Relaxed structures from a DFT study of S substituting for Cu at the Σ5 (310)[001] symmetric tilt grain boundary in θ-CuAl2

They can include metastable forms and reference structures, such as a clean host or a free molecule. Learned potentials proposed many of the starting structures, and made any amorphous part.

A slab (Al112Cu55S), relaxed in r2SCAN with the first 28 atoms held:
168
Lattice="9.5995 0 0 -2.3999 9.4891 0 0 0 38.23" pbc="T T F"
Cu -1.171 4.779 16.171
Cu 1.175 4.779 16.171
Cu 3.628 4.779 16.171
Cu 5.974 4.779 16.171
Al 2.402 2.585 16.505
Al 7.201 2.585 16.505
Al 0.002 8.845 16.641
Al 4.801 8.845 16.641
Al 0.002 6.408 18.136
Al 4.801 6.408 18.136
Cu 1.198 1.093 18.152
Cu 3.605 1.093 18.152
Cu 5.998 1.093 18.152
Cu 8.405 1.093 18.152
Al 0.002 3.423 18.158
Al 4.801 3.423 18.158
Al 2.402 5.254 18.166
Al 7.201 5.254 18.166
Al 2.402 8.339 18.163
Al 7.201 8.339 18.163
Al 0.002 8.835 19.67
Al 4.801 8.835 19.67
Al 2.402 2.576 19.808
Al 7.201 2.576 19.808
Cu -1.171 4.767 20.154
Cu 1.176 4.767 20.154
Cu 3.628 4.767 20.154
Cu 5.975 4.767 20.154
S 3.098 2.982 5.585
Al 7.194 0.07 6.522
Al 2.453 0.886 6.455
Al 5.355 6.992 6.51
Al 0.344 6.812 6.58
Cu 1.524 4.515 6.729
Cu -0.953 4.698 6.787
Cu 6.179 4.785 6.824
Al -2.189 8.931 6.982
Al 2.231 8.841 7.063
Al 0.037 2.496 7.168
Al 4.725 2.806 7.207
Al 7.466 6.441 8.189
Al 7.246 3.167 8.286
Al 2.48 6.343 8.28
Cu 8.382 0.922 8.631
Cu 5.981 0.978 8.557
Al 2.355 3.198 8.647
Cu 1.211 0.957 8.728
Cu 3.603 1.004 8.692
Al 4.85 5.108 8.877
Al 0.027 8.221 8.912
Al 4.788 8.201 8.907
Al 0.153 5.018 9.002
Al -0.041 2.588 10.19
Al 4.799 2.647 10.165
Al 2.414 8.915 10.247
Al 7.203 8.901 10.284
Cu -1.176 6.668 10.541
Cu 3.637 6.688 10.51
Cu 6.048 6.68 10.477
Cu 1.226 6.697 10.555
Al 7.199 4.42 10.705
Al 2.408 1.218 10.939
Al 7.173 1.215 10.85
Al 2.399 4.517 10.911
Al 4.846 5.13 12.115
Al 0.014 8.294 12.111
Al 4.818 8.305 12.093
Al -0.018 5.129 12.172
Cu 1.183 2.877 12.441
Cu 3.597 2.889 12.427
Cu 5.995 2.875 12.398
Cu 8.384 2.874 12.394
Al -0.009 0.631 12.699
Al 4.795 0.63 12.674
Al 2.425 6.965 12.773
Al 7.214 6.969 12.763
Al 7.196 4.534 13.938
Al 2.39 4.54 13.952
Al 2.393 1.341 14.073
Al 7.191 1.345 14.069
Cu -1.197 8.594 14.363
Cu 1.2 8.598 14.367
Cu 3.604 8.598 14.351
Cu 5.997 8.591 14.366
Al 4.8 6.332 14.522
Al 4.801 3.15 14.636
Al -0.013 3.151 14.642
Al 0.006 6.34 14.551
Al -0.002 0.758 15.909
Al 4.805 0.764 15.906
Al 2.404 6.986 15.891
Al 7.197 6.983 15.891
Al 0.003 0.747 20.407
Al 4.802 0.749 20.408
Al 2.4 6.972 20.432
Al 7.203 6.97 20.434
Al 0.007 3.138 21.674
Al 4.805 3.139 21.677
Al 0.002 6.32 21.791
Al 4.801 6.319 21.792
Cu -1.192 8.579 21.956
Cu 1.2 8.579 21.955
Cu 3.608 8.578 21.954
Cu 6 8.579 21.955
Al 2.405 1.326 22.242
Al 7.203 1.325 22.241
Al 2.403 4.527 22.38
Al 7.202 4.529 22.381
Al 0.005 0.616 23.629
Al 4.805 0.616 23.627
Al 2.41 6.952 23.564
Al 7.211 6.953 23.564
Cu 1.208 2.858 23.892
Cu 3.605 2.861 23.893
Cu 6.009 2.858 23.892
Cu 8.405 2.861 23.89
Al 0.008 5.106 24.182
Al 4.807 5.104 24.184
Al 0.007 8.296 24.217
Al 4.806 8.297 24.217
Al 2.413 1.218 25.433
Al 7.213 1.218 25.433
Al 2.409 4.423 25.534
Al 7.208 4.423 25.533
Cu -1.187 6.673 25.813
Cu 1.211 6.673 25.807
Cu 3.613 6.673 25.812
Cu 6.011 6.674 25.807
Al 2.412 8.912 26.048
Al 7.212 8.912 26.05
Al 0.011 2.601 26.122
Al 4.81 2.601 26.121
Al 0.015 5.011 27.337
Al 4.814 5.011 27.336
Al 4.816 8.227 27.449
Al 0.017 8.227 27.45
Cu 1.22 0.976 27.669
Cu 3.611 0.975 27.669
Cu 6.019 0.975 27.67
Cu 8.41 0.975 27.67
Al 2.411 3.209 27.942
Al 7.211 3.209 27.941
Al 2.41 6.375 28.046
Al 7.21 6.375 28.046
Al 0.011 2.524 29.244
Al 4.811 2.524 29.244
Al 2.419 8.835 29.19
Al 7.219 8.835 29.189
Cu -1.183 4.745 29.586
Cu 1.208 4.746 29.586
Cu 3.617 4.745 29.586
Cu 6.007 4.746 29.584
Al 2.416 0.627 29.931
Al 7.215 0.629 29.931
Al 0.013 6.98 29.863
Al 4.812 6.98 29.862
Al 2.413 6.384 31.028
Al 7.212 6.384 31.028
Al 2.416 3.048 31.086
Al 7.215 3.05 31.088
Cu -1.196 8.516 31.419
Cu 1.225 8.517 31.419
Cu 3.604 8.517 31.418
Cu 6.025 8.517 31.418
Al 0.017 1.194 31.629
Al 4.813 1.195 31.628
Al 0.017 3.912 31.701
Al 4.816 3.912 31.701
